Relaxed structures: amorphous SiO2/HfO2 with an oxide layer of 75% Tc and 25% In

Each slab has the added oxide between SiO2 below and HfO2 above. Learned potentials melted, quenched and relaxed it. DFT then relaxed only its middle, for up to 12 steps.

A slab (Hf24In2O120Si24Tc6), relaxed in r2SCAN:
176
Lattice="10.5 0 0 0 10.5 0 0 0 32" pbc="T T F"
O 0.84 8.941 5.448
O 9.098 7.178 5.69
O 3.725 9.862 5.711
O 5.346 7.885 5.767
O 6.382 10.398 5.902
O 1.665 0.791 6.014
O 8.989 4.465 5.952
O 8.192 1.866 6.107
O 4.191 5.452 6.143
O 2.261 3.598 6.179
O 6.791 5.821 6.168
Si 9.937 8.491 6.227
Si 2.143 9.735 6.152
Si 5.168 9.394 6.335
O 8.937 9.77 6.316
Si 8.383 5.905 6.437
Si 7.77 0.373 6.615
Si 5.375 6.476 6.565
Si 1.586 2.216 6.777
Si 9.028 3.075 6.804
O 0.037 2.566 6.983
Si 2.922 4.879 6.971
O 1.899 6.135 7.21
O 2.336 8.826 7.513
O 10.449 7.977 7.681
Si 1.474 7.513 7.989
O 5.347 9.317 7.963
O 8.534 5.994 8.062
O 7.542 0.557 8.211
O 2.355 1.893 8.163
O 5.153 6.781 8.162
O 8.458 3.424 8.302
O 3.437 4.273 8.402
Si 5.214 8.133 9.078
Si 2.932 2.97 9.217
Si 8.52 4.809 9.172
O 1.571 7.004 9.51
Si 7.631 0.441 9.828
O 10.142 4.927 9.791
O 4.285 2.513 9.93
O 3.943 8.419 10.03
O 6.379 7.626 10.077
O 6.103 0.569 10.299
O 1.758 3.321 10.295
O 8.622 1.579 10.41
O 7.532 5.203 10.363
Si 0.401 6.444 10.421
O 9.697 7.438 10.433
O 8.228 9.541 10.4
Si 4.824 1.342 10.909
O 3.567 0.341 10.955
Si 0.58 4.067 11.05
Si 6.801 6.487 11.146
Si 3.343 9.26 11.311
Si 8.826 8.424 11.398
O 1.708 9.07 11.376
O 0.984 5.539 11.631
O 0.281 0.742 11.762
Si 9.454 1.659 11.821
O 10.019 3.213 11.83
O 5.681 5.83 12.083
O 7.801 7.367 12.079
O 5.323 1.979 12.288
O 9.8 8.983 12.517
Si 0.704 9.816 12.454
O 4.017 8.983 12.722
O 8.493 1.349 13.027
O 4.71 4.055 13.736
Si 5.581 5.406 13.665
Si 4.761 2.425 13.768
O 1.31 9.896 13.905
O 1.497 3.981 13.966
O 3.389 1.692 14.064
O 7.109 4.951 14.204
In 3.261 10.157 14.288
O 9.791 6.321 14.351
O 5.08 6.617 14.568
In 7.988 2.079 14.836
O 5.868 1.927 14.874
O 9.291 3.727 14.959
Tc 8.386 5.944 15.184
Tc 0.584 3.444 15.282
O 7.432 7.376 15.317
O 0.754 1.775 15.471
O 4.731 9.678 15.652
Hf 5.261 7.765 16.199
O 7.772 0.798 16.365
O 9.568 9.045 16.351
O 3.913 4.254 16.476
Hf 5.836 0.646 16.71
O 1.032 4.222 16.695
O 8.739 5.534 16.765
O 3.535 7.267 16.88
O 6.321 3.148 17.134
O 6.654 9.189 17.146
O 6.041 5.934 17.169
O 3.657 1.491 17.253
Tc 5.244 4.422 17.452
O 2.506 9.68 17.507
Tc 8.49 9.283 17.616
O 1.144 1.423 18.413
Tc 2.653 0.718 18.467
O 8.536 7.859 18.53
O 5.736 0.846 18.642
O 9.094 10.495 18.625
Hf 2.971 7.961 18.658
O 4.872 8.131 19.004
O 4.779 4.338 19.132
O 10.434 5.38 19.384
O 2.41 9.622 19.905
O 3.383 1.443 19.959
O 2.333 6.596 19.956
O 1.883 3.586 20.148
O 9.851 2.832 20.239
O 7.119 2.846 20.451
Tc 0.29 4.245 20.544
O 7.156 9.808 20.488
Hf 5.877 1.055 20.57
O 6.682 6.301 20.646
Hf 5.769 8.276 20.771
Hf 5.783 4.391 21.009
O 4.78 10.094 21.402
O 4.867 2.561 21.581
O 9.375 8.002 21.652
Hf 2.95 2.855 21.838
O 4.147 7.781 21.821
O 9.522 4.728 21.863
O 4.045 4.842 21.85
Hf 2.716 6.414 21.867
Hf 2.857 9.712 21.879
O 9.543 0.946 21.981
Hf 8.437 2.594 21.978
Hf 8.241 6.455 21.994
Hf 8.501 9.776 21.999
O 1.511 4.538 22.298
O 2.091 1.078 22.378
O 7.045 1.097 22.425
O 7.079 4.517 22.509
O 1.69 8.121 22.465
O 6.98 8.088 22.503
O 2.917 2.82 24.09
O 8.165 2.831 24.081
O 2.918 6.326 24.088
O 8.168 6.317 24.081
O 2.915 9.822 24.089
O 8.163 9.819 24.081
O 0.391 2.825 24.276
O 5.639 2.825 24.276
O 0.394 6.325 24.28
O 5.642 6.323 24.274
O 0.389 9.825 24.275
O 5.637 9.825 24.277
Hf 1.508 1.074 24.572
Hf 6.754 1.074 24.564
Hf 1.511 4.574 24.572
Hf 6.762 4.574 24.567
Hf 1.51 8.075 24.573
Hf 6.757 8.074 24.563
Hf 4.176 2.822 25.672
Hf 9.423 2.824 25.665
Hf 4.179 6.322 25.67
Hf 9.423 6.321 25.667
Hf 4.173 9.822 25.672
Hf 9.421 9.822 25.664
O 2.882 1.072 26.043
O 8.132 1.075 26.029
O 2.887 4.575 26.042
O 8.134 4.576 26.042
O 2.885 8.075 26.045
O 8.133 8.071 26.033
O 0.072 1.073 26.093
O 5.325 1.074 26.096
O 0.076 4.572 26.095
O 5.329 4.573 26.094
O 0.073 8.075 26.097
O 5.327 8.072 26.093

A slab (Hf24In2O120Si24Tc6), relaxed in r2SCAN:
176
Lattice="10.5 0 0 0 10.5 0 0 0 32" pbc="T T F"
O 9.739 0.756 5.358
O 1.187 9.284 5.487
O 9.006 8.667 5.686
O 8.738 3.546 5.785
O 8.251 6.157 5.769
Si 10.173 9.781 5.944
O 2.245 6.961 6.144
O 3.973 8.956 6.087
O 6.047 0.08 6.203
Si 9.345 2.083 6.268
O 5.645 2.652 6.294
O 3.972 4.904 6.294
O 6.487 8.022 6.356
Si 2.411 8.58 6.359
Si 8.047 7.609 6.483
Si 8.325 4.835 6.706
O 3.032 2.526 6.812
Si 5.438 9.182 6.762
O 0.265 2.458 6.934
Si 4.377 3.445 6.926
Si 6.451 1.424 7.006
O 8.058 1.578 7.129
Si 2.793 5.747 7.073
O 1.712 4.614 7.545
Si 1.647 2.975 7.567
O 6.914 4.845 7.553
O 10.213 9.863 7.565
O 9.506 5.06 7.819
O 2.159 9.079 7.895
O 8.411 7.379 8.092
O 3.34 6.514 8.385
O 5.422 9.258 8.405
O 5.941 1.275 8.539
O 4.755 3.789 8.486
O 0.404 7.352 8.488
Si 0.667 8.96 8.509
Si 9.608 6.411 8.717
Si 6.05 4.673 8.934
O 1.731 2.239 8.996
Si 5.894 10.427 9.437
O 5.424 5.97 9.733
O 7.11 3.922 9.892
Si 3.867 6.498 9.902
O 0.399 9.524 9.957
O 7.361 10.162 10.125
O 9.687 5.908 10.265
Si 1.615 2.42 10.581
O 4.866 0.187 10.664
O 0.395 3.49 10.741
O 3.598 7.932 10.665
O 2.952 5.474 10.781
O 3.132 2.755 11.068
O 1.135 1.096 11.38
Si 7.314 3.441 11.418
Si 10.103 4.761 11.365
Si 0.456 10.132 11.427
O 7.8 1.899 11.496
Si 7.849 0.276 11.563
O 9.379 10.289 11.93
O 5.766 3.586 12.025
O 8.632 4.288 11.986
Si 2.981 8.371 12.139
O 1.516 9.13 12.183
Si 5.002 0.139 12.29
Si 4.205 3.063 12.262
Si 2.441 5.474 12.335
O 0.793 5.317 12.383
O 6.612 10.389 12.61
O 5.919 6.798 12.825
O 4.07 9.402 12.805
O 4.468 1.564 12.917
O 3.344 4.263 13.039
O 2.796 6.953 12.95
O 8.455 7.781 13.18
Tc 7.125 7.108 13.959
O 7.609 5.671 14.682
O 4.87 5.174 15.281
O 6.511 8.259 15.258
O 2.254 4.695 15.87
Tc 3.761 5.01 16.52
O 1.107 8.392 16.514
O 6.445 0.762 16.877
O 9.008 1.555 16.969
Hf 6.707 8.955 17.109
O 2.816 10.46 17.084
O 3.726 6.512 17.422
O 4.239 3.669 17.574
Tc 1.677 9.402 17.733
O 7.915 7.661 17.817
Tc 7.689 1.314 17.956
O 5.298 8.659 18.347
O 7.498 3.132 18.392
O 0.386 10.282 18.399
O 7.907 10.086 18.485
O 9.731 4.934 18.795
O 2.451 8.412 19.035
O 0.001 7.325 19.231
In 5.482 3.518 19.252
O 2.098 5.607 19.301
Hf 4.191 7.395 19.325
O 5.527 5.738 19.392
O 5.923 1.46 19.62
O 8.859 1.463 19.698
In 8.452 8.194 19.687
Tc 0.492 5.781 19.784
Hf 8.976 3.403 19.983
O 2.953 0.759 20.183
O 0.394 3.9 20.602
O 4.497 4.009 21.026
O 7.418 4.152 21.026
O 9.865 9.012 21.046
O 4.489 9.185 20.969
O 7.373 7.058 21.097
O 7.388 9.675 21.138
Hf 5.639 0.334 21.282
O 4.077 6.733 21.279
O 0.629 0.583 21.41
Hf 5.858 5.74 21.431
Hf 8.979 0.452 21.559
O 0.34 6.123 21.573
Tc 2.305 0.858 21.725
O 9.44 2.519 22.032
O 7.179 1.446 22.277
O 4.226 1.543 22.267
O 1.939 2.507 22.406
Hf 0.447 4.092 22.628
Hf 4.022 8.239 22.719
Hf 3.865 3.459 22.774
Hf 0.127 8.22 22.781
Hf 7.359 8.296 22.828
Hf 7.631 3.277 22.877
O 2.082 7.779 22.881
O 2.598 10.152 22.993
O 5.763 7.088 23.099
O 5.783 4.353 23.201
O 5.711 9.74 23.235
O 9.155 4.609 23.337
O 2.281 4.721 23.277
O 9.042 7.293 23.288
O 9.264 9.971 23.304
O 0.454 3.453 24.922
O 3.979 3.454 24.925
O 7.467 3.451 24.928
O 0.469 8.704 24.92
O 3.989 8.705 24.918
O 7.479 8.702 24.923
O 0.47 0.731 25.113
O 3.974 0.733 25.111
O 7.473 0.733 25.12
O 0.471 5.979 25.12
O 3.977 5.98 25.121
O 7.473 5.982 25.126
Hf 2.222 4.873 25.405
Hf 5.724 4.867 25.414
Hf 9.219 4.867 25.411
Hf 2.223 10.122 25.398
Hf 5.725 10.118 25.401
Hf 9.221 10.117 25.404
Hf 0.466 2.205 26.505
Hf 3.971 2.203 26.506
Hf 7.469 2.204 26.513
Hf 0.475 7.456 26.506
Hf 3.98 7.458 26.505
Hf 7.477 7.458 26.512
O 2.22 1.063 26.923
O 5.716 1.058 26.929
O 9.222 1.058 26.931
O 2.213 3.503 26.872
O 5.718 3.501 26.89
O 9.212 3.501 26.889
O 2.226 6.316 26.929
O 5.724 6.313 26.937
O 9.228 6.311 26.935
O 2.23 8.756 26.869
O 5.73 8.755 26.881
O 9.226 8.754 26.883

A slab (Hf24In2O120Si24Tc6), relaxed in r2SCAN:
176
Lattice="10.5 0 0 0 10.5 0 0 0 31" pbc="T T F"
O 0.157 7.94 5.032
O 8.508 2.124 5.064
O 2.84 7.321 5.115
O 8 7.351 5.075
O 0.565 1.267 5.219
O 2.162 9.77 5.229
O 5.884 2.443 5.304
O 5.411 6.386 5.279
O 3.276 1.653 5.435
O 7.429 4.682 5.433
O 9.048 9.944 5.43
Si 1.643 8.293 5.612
Si 9.534 1 5.697
Si 7.337 3.072 5.738
Si 9.2 8.319 5.681
Si 1.981 0.748 5.844
Si 6.974 6.236 5.751
Si 3.934 6.487 5.974
O 3.195 5.057 6.199
Si 4.66 1.943 6.254
O 4.979 0.571 7.069
O 1.437 8.235 7.209
O 9.583 1.3 7.301
O 7.467 2.858 7.346
O 4.41 3.12 7.343
O 9.196 7.953 7.284
O 7.012 6.582 7.352
O 4.149 7.168 7.415
O 1.915 0.639 7.49
Si 3.121 4.091 7.487
O 1.792 3.168 7.619
O 7.395 0.229 7.916
Si 8.22 1.629 8.104
Si 5.835 0.018 8.322
Si 8.152 7.243 8.312
Si 1.863 1.843 8.581
O 3.193 4.939 8.812
Si 1.479 8.179 8.791
O 5.378 9.047 8.764
Si 4.366 7.773 8.888
O 8.719 6.002 9.219
O 1.067 6.695 9.313
O 5.666 1.259 9.414
O 7.733 8.353 9.415
O 2.979 8.455 9.354
O 3.163 1.803 9.549
O 0.503 9.248 9.518
O 8.449 2.065 9.62
O 0.69 1.829 9.689
O 4.761 6.554 9.94
Si 3.862 5.184 10.246
Si 4.564 2.075 10.303
O 4.617 3.731 10.589
Si 8.736 5.686 10.825
Si 1.164 6.379 10.914
Si 7.829 8.513 11.038
Si 8.368 2.61 11.135
Si 0.316 9.193 11.145
O 8.095 4.218 11.152
O 2.557 5.552 11.191
Si 0.659 1.626 11.289
O 10.302 5.584 11.312
O 7.923 6.935 11.541
O 9.238 9.19 11.464
O 6.683 9.602 11.502
O 1.105 7.854 11.635
O 0.901 0.095 11.722
O 4.769 1.233 11.699
O 9.807 2.292 11.832
O 7.282 1.738 11.941
O 1.9 2.441 12.056
Si 6.206 0.538 12.203
O 4.74 6.305 12.89
O 5.993 0.26 13.768
Tc 2.512 2.569 13.768
O 3.681 3.757 13.851
O 2.202 6.485 13.964
O 0.342 8.988 14.067
Tc 3.819 6.919 14.173
O 4.011 8.72 14.258
O 3.163 1.084 14.362
O 8.136 8.581 14.385
O 1.244 3.002 14.76
Tc 9.647 8.392 15.113
Hf 4.761 10.31 15.214
O 9.913 6.76 15.445
O 4.362 6.282 15.632
O 5.318 1.752 16.132
O 9.745 9.342 16.649
O 2.963 10.008 16.596
O 5.794 4.448 16.69
O 5.707 9.545 16.722
Tc 5.748 2.927 17.357
O 3.345 7.751 17.978
O 7.254 2.603 18.107
O 0.621 4.48 18.188
Tc 2.865 9.349 18.207
O 0.239 7.255 18.365
O 7.992 0.201 18.543
O 7.779 8.177 18.531
O 4.547 2.798 18.599
Hf 6.336 9.551 18.579
O 1.22 9.748 18.642
Hf 9.539 9.315 18.672
O 8.643 5.548 18.879
O 4.09 10.401 18.923
Tc 10.341 5.709 19.018
O 9.848 0.373 20.117
O 6.109 0.486 20.153
Hf 7.949 1.531 20.187
O 5.849 8.454 20.345
O 9.462 2.965 20.44
O 5.891 5.836 20.39
In 7.64 7.106 20.44
O 2.92 8.526 20.355
O 2.673 2.626 20.527
O 2.77 5.595 20.529
O 9.462 8.314 20.459
Hf 4.569 1.845 20.628
O 6.316 2.937 20.604
In 0.762 1.895 20.702
O 0.092 5.573 20.76
Hf 4.232 6.905 20.902
O 7.997 5.582 21.835
O 4.252 0.309 21.899
O 7.94 0.359 21.852
Hf 2.794 4.26 21.942
O 1.046 0.323 21.988
Hf 9.458 4.253 22.049
Hf 6.2 4.476 21.96
Hf 2.574 9.494 22.042
Hf 9.727 9.58 21.967
Hf 6.14 9.691 21.979
O 4.456 3.044 22.347
O 0.891 3.388 22.422
O 4.412 5.545 22.429
O 7.758 8.397 22.444
O 4.394 8.284 22.511
O 0.874 8.368 22.531
O 7.871 3.154 22.565
O 2.635 4.281 24.133
O 6.133 4.288 24.131
O 9.634 4.282 24.128
O 2.636 9.529 24.132
O 6.134 9.537 24.129
O 9.631 9.533 24.13
O 2.633 1.752 24.325
O 6.133 1.76 24.323
O 9.634 1.755 24.325
O 2.633 7.002 24.326
O 6.133 7.01 24.33
O 9.634 7.005 24.32
Hf 0.884 2.869 24.615
Hf 4.383 2.872 24.614
Hf 7.884 2.873 24.612
Hf 0.884 8.118 24.612
Hf 4.382 8.121 24.616
Hf 7.884 8.123 24.613
Hf 2.633 0.283 25.717
Hf 6.133 0.286 25.713
Hf 9.632 0.284 25.715
Hf 2.633 5.532 25.718
Hf 6.133 5.536 25.718
Hf 9.633 5.535 25.712
O 0.883 1.43 26.144
O 4.382 1.432 26.141
O 7.882 1.433 26.138
O 0.883 4.239 26.086
O 4.384 4.24 26.089
O 7.884 4.241 26.086
O 0.88 6.681 26.141
O 4.381 6.682 26.145
O 7.886 6.683 26.14
O 0.882 9.489 26.083
O 4.384 9.49 26.09
O 7.883 9.491 26.088

A slab (Hf24In2O120Si24Tc6), relaxed in r2SCAN:
176
Lattice="10.5 0 0 0 10.5 0 0 0 32" pbc="T T F"
O 2.934 7.616 5.256
O 2.021 5.082 5.41
O 2.283 10.496 5.625
O 10.009 3.853 5.775
O 4.697 5.555 5.815
Si 3.159 6.142 5.94
O 1.854 2.555 6.03
O 7.084 4.106 6.031
Si 2.674 8.983 6.138
Si 1.091 3.98 6.208
O 6.705 0.15 6.389
Si 2.622 1.268 6.608
O 4.266 1.364 6.596
Si 8.585 3.684 6.622
O 9.384 10.019 6.585
Si 6.032 5.204 6.705
O 4.204 9.258 6.716
Si 5.177 0.056 6.995
O 8.49 2.088 6.965
O 6.965 6.523 6.958
O 1.292 8.655 6.97
Si 8.154 0.487 7.116
O 9.471 7.399 7.188
Si 10.236 8.835 7.381
O 2.877 6.383 7.528
O 1.141 4.42 7.775
O 8.774 4.814 7.802
Si 8.352 6.4 7.821
O 2.164 1.002 8.168
O 5.543 4.683 8.178
Si 2.068 5.465 8.591
O 5.476 10.496 8.558
O 8.065 0.122 8.694
O 10.206 9.215 8.962
O 8.04 6.795 9.343
O 3.197 4.665 9.413
Si 4.796 4.818 9.605
O 1.185 6.372 9.584
Si 2.366 1.134 9.785
Si 9.064 10.011 9.804
Si 5.211 0.293 10.083
O 3.933 1.278 10.168
O 1.673 2.505 10.321
O 5.073 6.214 10.406
O 1.856 10.275 10.534
O 9.67 0.757 10.637
O 5.22 3.619 10.604
O 6.503 0.925 10.839
O 8.403 8.913 10.822
O 4.851 9.396 10.813
Si 8.335 7.274 10.853
Si 0.801 6.427 11.163
O 9.71 6.598 11.365
O 1.215 4.914 11.732
Si 1.611 3.299 11.755
O 1.431 7.84 11.758
Si 5.591 6.411 11.95
O 7.181 6.743 11.851
Si 1.678 9.469 11.949
Si 9.931 1.038 12.22
Si 4.799 3.53 12.183
O 3.166 3.259 12.366
Si 4.672 9.248 12.42
Si 6.682 1.052 12.454
O 0.364 2.405 12.467
O 5.212 5.027 12.745
O 4.92 7.672 12.732
O 0.4 10.25 12.687
O 8.327 1.107 12.798
O 3.103 9.603 12.769
O 5.785 2.394 12.86
O 5.814 10.265 13.071
O 2.741 1.483 14.848
O 7.505 3.106 15.166
O 4.896 3.946 15.603
O 0.18 1.63 15.841
O 5.576 1.333 16.037
O 7.467 9.806 16.043
Tc 6.131 2.926 16.105
Tc 1.799 1.369 16.23
O 7.271 5.823 16.223
O 9.448 7.489 16.644
O 9.723 4.807 16.773
O 4.894 9.182 16.75
O 1.956 10.341 16.928
Tc 8.681 6.074 17.11
Tc 6.448 9.437 17.309
O 2.22 6.75 17.426
O 2.31 2.627 17.48
O 6.543 3.238 17.876
O 7.049 7.911 18.005
O 9.968 9.999 18.49
O 6.526 0.173 18.58
O 8.342 5.867 18.976
Tc 2.066 6.843 19.089
Hf 2.055 3.171 19.358
O 0.344 4.146 19.364
O 0.392 6.982 19.359
O 2.799 5.178 19.53
O 2.848 8.338 19.509
O 0.961 1.359 19.712
Hf 6.031 3.279 19.761
In 6.532 6.838 19.802
Tc 10.064 0.309 19.934
O 4.08 2.688 19.931
O 5.365 5.14 19.968
O 8.825 1.482 20.146
O 5.37 8.512 20.136
Hf 9.499 4.954 20.488
O 8.486 9.485 20.613
O 7.758 3.865 20.696
In 6.486 10.163 20.729
O 6.253 1.687 21.151
O 2.397 6.779 21.43
O 0.266 10.01 21.436
O 3.651 10.481 21.363
O 2.316 3.264 21.523
Hf 3.819 5.085 21.531
O 7.597 6.962 21.635
Hf 3.83 8.491 21.553
O 10.172 6.412 21.742
O 10.031 3.407 21.788
Hf 3.982 1.84 21.936
O 4.903 6.699 22.033
Hf 9.181 8.227 22.02
Hf 8.258 2.469 22.18
O 5 3.695 22.419
O 5.721 9.236 22.652
Hf 1.025 3.317 23.189
Hf 1.262 6.599 23.18
O 0.371 8.417 23.244
O 7.791 0.838 23.25
Hf 6.361 7.292 23.305
O 2.349 1.469 23.383
O 2.681 4.986 23.358
O 3.128 8.255 23.497
Hf 0.849 10.393 23.477
O 10.261 1.6 23.638
O 7.874 3.84 23.557
O 8.117 8.649 23.624
O 4.951 1.44 23.708
O 0.089 4.98 23.866
Hf 6.243 10.46 24.379
Hf 6.07 3.512 24.472
O 5.287 5.536 24.473
O 7.648 6.601 24.791
O 5.623 8.214 25.036
O 2.095 10.023 25.035
O 1.731 3.378 25.16
O 1.949 6.638 25.174
O 10.106 9.998 25.158
Hf 3.307 1.386 25.297
Hf 8.913 1.243 25.449
O 6.964 1.936 25.384
O 4.355 3.204 25.449
Hf 8.946 5.066 25.414
O 9.992 6.856 25.412
Hf 3.25 4.999 25.474
Hf 3.538 8.423 25.483
O 9.601 3.162 25.653
O 4.534 10.347 25.721
Hf 8.609 8.366 25.819
O 7.606 10.159 25.817
O 7.037 4.579 26.194
Hf 6.163 6.443 26.273
O 4.168 6.589 26.535
Hf 0.914 10.096 26.747
Hf 0.738 3.211 26.854
Hf 0.852 6.749 26.873
O 2.126 1.428 26.959
O 10.122 1.246 27.141
O 2.207 8.474 27.113
O 2.119 4.853 27.182
O 10.142 5.037 27.194
O 7.439 7.569 27.224
O 10.18 8.506 27.298

A slab (Hf24In2O120Si24Tc6), relaxed in r2SCAN:
176
Lattice="10.5 0 0 0 10.5 0 0 0 32" pbc="T T F"
O 0.076 7.246 5.352
O 2.615 6.814 5.528
O 3.907 4.44 5.932
O 7.717 6.801 5.881
O 5.443 2.107 6.018
O 1.752 9.341 5.994
O 6.523 4.466 6.069
Si 1.427 7.761 6.103
O 3.986 0.092 6.178
O 5.176 6.732 6.17
Si 9.23 7.217 6.281
Si 3.738 6.014 6.36
O 6.92 10.473 6.364
Si 5.208 3.607 6.495
O 9.103 8.836 6.467
Si 6.545 5.991 6.637
Si 5.449 0.635 6.698
Si 2.524 10.424 6.925
Si 8.323 10.082 7.135
O 1.488 1.186 7.151
O 9.348 0.839 7.337
O 9.539 5.99 7.325
O 10.342 3.313 7.365
O 1.266 7.563 7.72
Si 0.108 1.765 7.846
O 3.376 6.123 7.945
O 5.057 3.62 8.112
Si 10.142 4.735 8.146
O 5.37 0.556 8.317
O 6.45 5.825 8.288
O 2.964 9.984 8.444
O 7.96 9.428 8.561
Si 2.001 6.512 8.716
O 1.083 5.178 8.756
Si 5.653 4.68 9.175
Si 4.172 0.146 9.323
O 9.123 4.464 9.378
O 0.21 1.795 9.489
O 3.668 1.496 10.057
Si 8.261 9.602 10.099
O 6.617 3.852 10.171
O 4.473 5.19 10.187
O 2.215 7.154 10.175
O 7.979 0.668 10.429
O 4.688 9.63 10.469
O 9.698 9.05 10.704
Si 9.504 4.846 10.907
O 9.725 6.432 10.926
O 7.187 8.728 10.923
Si 0.325 2.267 11.062
O 0.29 3.897 11.238
Si 3.256 1.749 11.602
O 1.654 1.639 11.715
Si 4.169 4.789 11.741
Si 6.873 3.899 11.767
Si 2.335 7.263 11.799
Si 9.844 7.797 11.777
Si 8.108 1.227 11.95
O 9.618 1.764 12.021
O 3.649 3.271 11.966
O 8.314 4.586 11.975
Si 4.438 9.546 12.081
O 7.008 2.369 12.296
O 3.085 5.873 12.284
O 3.25 8.489 12.294
O 0.848 7.643 12.39
O 3.973 0.572 12.501
O 5.657 4.739 12.469
Si 7.318 8.973 12.527
O 8.602 7.977 12.88
O 5.731 8.979 12.941
O 7.854 10.463 12.928
O 2 4.082 14.722
O 2.231 6.819 14.935
Tc 2.217 5.372 15.787
O 4.947 0.313 16.109
In 5.062 3.212 16.209
O 8.803 6.23 16.27
O 3.756 5.112 16.553
O 8.326 9.572 16.704
O 0.918 5.37 16.992
O 0.252 0.168 17.136
O 4.985 10.167 17.134
O 6.717 4.761 17.283
O 3.268 2.141 17.642
Tc 7.908 5.921 17.655
Tc 9.595 9.651 17.788
O 3.074 7.766 17.856
O 7.179 7.351 18.141
O 10.287 8.056 18.075
O 7.778 2.179 18.164
O 0.734 2.585 18.548
In 0.473 6.26 18.844
Tc 2.224 1.947 18.968
O 9.034 5.335 18.991
O 5.63 0.782 19.335
Tc 3.757 7.348 19.321
O 9.038 10.269 19.323
O 2.08 0.264 19.423
O 5.516 3.463 19.434
O 4.985 6.067 19.374
Tc 6.824 2.157 19.513
O 2.314 5.783 19.559
O 4.925 8.709 19.609
O 2.831 2.897 20.34
O 7.465 3.464 20.928
O 2.896 8.015 20.865
Hf 5.614 4.81 20.988
Hf 5.614 10.02 21.026
O 7.312 0.97 21.09
O 0.128 6.125 21.064
O 0.182 8.814 21.139
O 0.17 3.624 21.182
O 7.25 6.021 21.204
O 7.335 8.903 21.174
O 0.248 0.817 21.345
O 3.748 0.369 21.439
Hf 1.883 4.796 21.378
Hf 8.999 4.8 21.492
Hf 1.872 9.965 21.538
Hf 9.04 9.999 21.521
O 3.804 5.468 21.609
O 5.342 3.217 22.354
O 5.24 8.489 22.457
Hf 3.754 1.941 22.729
Hf 0.26 2.242 22.723
Hf 3.693 7.215 22.729
Hf 0.207 7.456 22.705
Hf 7.135 7.454 22.668
Hf 7.22 2.202 22.753
O 2.14 3.253 22.785
O 8.934 3.358 22.982
O 1.982 8.564 23.032
O 8.976 8.557 22.996
O 8.887 0.805 23.148
O 1.811 5.992 23.093
O 9.012 6.028 23.127
O 1.947 0.773 23.197
O 5.598 0.802 23.16
O 5.557 6.095 23.205
O 0.225 1.936 24.834
O 3.715 1.936 24.833
O 7.222 1.932 24.831
O 0.228 7.184 24.814
O 3.711 7.184 24.816
O 7.221 7.178 24.812
O 7.223 4.649 25.017
O 0.223 4.654 25.026
O 3.723 4.655 25.026
O 0.226 9.908 25.016
O 3.721 9.909 25.016
O 7.223 9.904 25.01
Hf 1.973 0.527 25.314
Hf 5.473 0.522 25.308
Hf 8.975 0.521 25.309
Hf 1.973 5.771 25.305
Hf 5.474 5.766 25.3
Hf 8.973 5.765 25.3
Hf 0.223 3.184 26.421
Hf 3.723 3.185 26.42
Hf 7.223 3.183 26.417
Hf 0.225 8.431 26.401
Hf 3.721 8.433 26.402
Hf 7.223 8.43 26.396
O 1.972 1.889 26.796
O 5.473 1.886 26.786
O 8.973 1.884 26.789
O 1.973 4.334 26.839
O 5.476 4.331 26.839
O 8.97 4.33 26.838
O 1.972 7.139 26.779
O 5.471 7.137 26.767
O 8.974 7.134 26.768
O 1.973 9.582 26.833
O 5.475 9.577 26.828
O 8.972 9.575 26.826
